Relaxed structures from a DFT study of the aqueous oxidation of the Si-H bond of Si(BH3⁻)(SiH3)(OH)-H (a cluster model of silicon with boron) by peracetic acid; 3 further explicit waters, one-step oxidation

They can include metastable forms and fragments. Learned potentials proposed many of the starting structures.

The reactants' complex (1 B, 2 C, 18 H, 7 O and 2 Si atoms, charge -1, singlet), relaxed in B3LYP-D4 in a continuum of water:
30
pbc="F F F"
B -0.538 2.315 -1.376
Si 0.975 1.837 -0.158
O 1.661 0.293 -0.389
Si 0.51 1.879 2.159
H 2.139 2.796 -0.245
O 0.336 -3.014 1.813
O -0.746 -2.084 1.899
C -1.301 -1.791 0.701
C -2.454 -0.851 0.862
O -0.888 -2.239 -0.35
O -1.247 -0.658 -2.654
O 1.481 -0.667 -2.945
O 2.38 -1.463 1.459
H -0.861 3.484 -1.129
H -1.508 1.577 -1.17
H -0.162 2.22 -2.55
H 1.633 -0.069 -1.31
H 1.642 1.395 3.009
H 0.223 3.276 2.605
H -0.676 1.065 2.549
H 1.143 -2.399 1.699
H -3.323 -1.275 0.337
H -2.694 -0.665 1.915
H -2.187 0.097 0.368
H -1.293 0.238 -2.26
H -1.256 -1.256 -1.878
H 1.783 -1.584 -3.023
H 0.492 -0.72 -2.953
H 2.136 -0.787 0.763
H 2.6 -0.95 2.252

The products' complex (1 B, 2 C, 18 H, 7 O and 2 Si atoms, charge -1, singlet), relaxed in B3LYP-D4 in a continuum of water:
30
pbc="F F F"
B 0.556 -2.266 -2.277
Si -0.416 -1.369 -0.798
O 0.486 -1.332 0.642
Si -2.551 -2.176 -0.154
H -0.12 0.721 -1.674
O -0.788 0.274 -1.091
O -1.569 1.86 0.792
C -1.295 1.521 2.035
C -1.825 2.486 3.055
O -0.669 0.503 2.334
O 3.111 -0.693 0.429
O 1.223 1.172 -2.686
O 3.045 1.77 -0.728
H 0.829 -3.424 -1.945
H 1.6 -1.639 -2.51
H -0.172 -2.269 -3.276
H 0.108 -0.715 1.312
H -3.52 -2.178 -1.29
H -3.179 -1.367 0.934
H -2.491 -3.581 0.347
H -1.221 1.199 0.093
H -2.925 2.509 2.99
H -1.519 2.189 4.065
H -1.462 3.501 2.83
H 2.159 -0.955 0.538
H 3.487 -0.727 1.322
H 1.902 1.425 -2.01
H 1.465 0.264 -2.938
H 2.657 2.391 -0.093
H 3.091 0.904 -0.246
